Relaxed structures: Mg(0001) on NbC(001) (rock salt structure)

The metal film is strained to fit the substrate, and the learned potential PET-MAD placed it. DFT then relaxed the substrate's upper half and the film's two nearest planes, with the rest of the film rigid.

The strained film alone (48 Mg atoms), relaxed in r2SCAN+rVV10:
48
Lattice="3.1645 9.4936 0 -9.4936 6.3291 0 0 0 27.836" pbc="T T F"
Mg -1.09 2.451 14.627
Mg -3.204 4.831 14.641
Mg -0.011 5.644 14.629
Mg -2.152 8.01 14.636
Mg 0.987 8.767 14.644
Mg -1.099 11.177 14.635
Mg -6.347 12.806 14.637
Mg -8.469 6.428 14.664
Mg -5.312 7.213 14.656
Mg -7.408 9.557 14.651
Mg -4.254 10.38 14.653
Mg -3.186 13.521 14.653
Mg -0.779 0.598 17.2
Mg -2.908 2.993 17.209
Mg 0.251 3.779 17.238
Mg -5.022 5.372 17.214
Mg -1.851 6.149 17.209
Mg 1.316 6.962 17.243
Mg -7.127 7.743 17.243
Mg -3.951 8.536 17.218
Mg -0.791 9.33 17.208
Mg -6.074 10.907 17.229
Mg -2.903 11.698 17.22
Mg -5.016 14.065 17.231
Mg -1.069 2.473 19.756
Mg -3.179 4.846 19.756
Mg -0.014 5.637 19.756
Mg -8.453 6.428 19.756
Mg -5.289 7.22 19.756
Mg -2.124 8.011 19.756
Mg 1.041 8.802 19.756
Mg -7.398 9.593 19.756
Mg -4.234 10.384 19.756
Mg -1.069 11.175 19.756
Mg -6.343 12.757 19.756
Mg -3.179 13.549 19.756
Mg -0.717 0.627 22.319
Mg -2.827 3 22.319
Mg 0.337 3.791 22.319
Mg -4.937 5.374 22.319
Mg -1.772 6.165 22.319
Mg 1.392 6.956 22.319
Mg -7.047 7.747 22.319
Mg -3.882 8.538 22.319
Mg -0.718 9.329 22.319
Mg -5.992 10.912 22.319
Mg -2.827 11.703 22.319
Mg -4.937 14.076 22.319

The substrate's slab alone (44 C and 44 Nb atoms), relaxed in r2SCAN+rVV10:
88
Lattice="3.1645 9.4936 0 -9.4936 6.3291 0 0 0 27.836" pbc="T T F"
C -3.165 3.163 5.5
C -0.001 3.163 5.5
C -6.33 6.328 5.5
C -3.165 6.328 5.5
C -0.001 6.328 5.5
C -6.33 9.492 5.5
C -3.165 9.492 5.5
C -0.001 9.492 5.5
C 3.164 9.492 5.5
C -6.33 12.657 5.5
C -3.165 12.657 5.5
Nb -1.583 1.582 5.676
Nb -4.747 4.746 5.676
Nb -1.583 4.746 5.676
Nb 1.582 4.746 5.676
Nb -7.912 7.911 5.676
Nb -4.747 7.911 5.676
Nb -1.583 7.911 5.676
Nb 1.582 7.911 5.676
Nb -4.747 11.075 5.676
Nb -1.583 11.075 5.676
Nb -4.747 14.24 5.676
Nb 0 0 7.774
C -1.582 1.582 7.774
Nb -3.164 3.164 7.774
Nb 0 3.164 7.774
C -4.747 4.747 7.774
C -1.582 4.747 7.774
C 1.582 4.747 7.774
Nb -6.329 6.329 7.774
Nb -3.165 6.329 7.774
Nb 0 6.329 7.774
C -7.911 7.911 7.774
C -4.747 7.911 7.774
C -1.582 7.911 7.774
C 1.582 7.911 7.774
Nb -6.329 9.494 7.774
Nb -3.164 9.494 7.774
Nb 0 9.494 7.774
C -4.747 11.076 7.774
C -1.582 11.076 7.774
Nb -6.329 12.658 7.774
Nb -3.165 12.658 7.774
C -4.747 14.24 7.774
Nb -1.583 1.581 9.941
Nb -4.748 4.745 9.941
Nb -1.583 4.745 9.941
Nb 1.581 4.745 9.941
Nb -7.912 7.91 9.941
Nb -4.748 7.91 9.941
Nb -1.583 7.91 9.941
Nb 1.581 7.91 9.941
Nb -4.748 11.074 9.941
Nb -1.583 11.074 9.941
Nb -4.748 14.239 9.941
C -3.165 3.163 10.059
C -0.001 3.163 10.059
C -6.33 6.328 10.059
C -3.165 6.328 10.059
C -0.001 6.328 10.059
C -6.33 9.492 10.059
C -3.165 9.492 10.059
C -0.001 9.492 10.059
C 3.164 9.492 10.059
C -6.33 12.657 10.059
C -3.165 12.657 10.059
Nb -3.165 3.163 12.107
Nb -0.001 3.163 12.107
Nb -6.33 6.328 12.107
Nb -3.165 6.328 12.107
Nb -0.001 6.328 12.107
Nb -6.33 9.492 12.107
Nb -3.165 9.492 12.107
Nb -0.001 9.492 12.107
Nb 3.164 9.492 12.107
Nb -6.33 12.657 12.107
Nb -3.165 12.657 12.107
C -1.583 1.581 12.275
C -4.748 4.745 12.275
C -1.583 4.745 12.275
C 1.581 4.745 12.275
C -7.912 7.91 12.275
C -4.748 7.91 12.275
C -1.583 7.91 12.275
C 1.581 7.91 12.275
C -4.748 11.075 12.275
C -1.583 11.074 12.275
C -4.748 14.239 12.275

The strained film alone (48 Mg atoms), relaxed in r2SCAN+rVV10:
48
Lattice="3.1645 9.4936 0 -9.4936 6.3291 0 0 0 27.836" pbc="T T F"
Mg -1.239 2.743 14.495
Mg -3.348 5.116 14.495
Mg -0.184 5.907 14.495
Mg -8.623 6.699 14.495
Mg -5.458 7.49 14.495
Mg -2.293 8.281 14.495
Mg 0.871 9.072 14.495
Mg -7.568 9.863 14.495
Mg -4.403 10.654 14.495
Mg -1.239 11.445 14.495
Mg -6.513 13.027 14.495
Mg -3.348 13.819 14.495
Mg -0.968 0.889 17.074
Mg -3.077 3.263 17.074
Mg 0.087 4.054 17.074
Mg -5.187 5.636 17.074
Mg -2.023 6.427 17.074
Mg 1.142 7.218 17.074
Mg -7.297 8.009 17.074
Mg -4.132 8.801 17.074
Mg -0.968 9.592 17.074
Mg -6.242 11.174 17.074
Mg -3.077 11.965 17.074
Mg -5.187 14.338 17.074
Mg -1.249 2.744 19.656
Mg -3.359 5.117 19.656
Mg -0.194 5.909 19.656
Mg -8.633 6.7 19.656
Mg -5.468 7.491 19.656
Mg -2.304 8.282 19.656
Mg 0.861 9.073 19.656
Mg -7.578 9.864 19.656
Mg -4.413 10.655 19.656
Mg -1.249 11.447 19.656
Mg -6.523 13.029 19.656
Mg -3.359 13.82 19.656
Mg -0.897 0.898 22.219
Mg -3.007 3.272 22.219
Mg 0.158 4.063 22.219
Mg -5.117 5.645 22.219
Mg -1.952 6.436 22.219
Mg 1.213 7.227 22.219
Mg -7.226 8.018 22.219
Mg -4.062 8.809 22.219
Mg -0.897 9.601 22.219
Mg -6.171 11.183 22.219
Mg -3.007 11.974 22.219
Mg -5.117 14.347 22.219
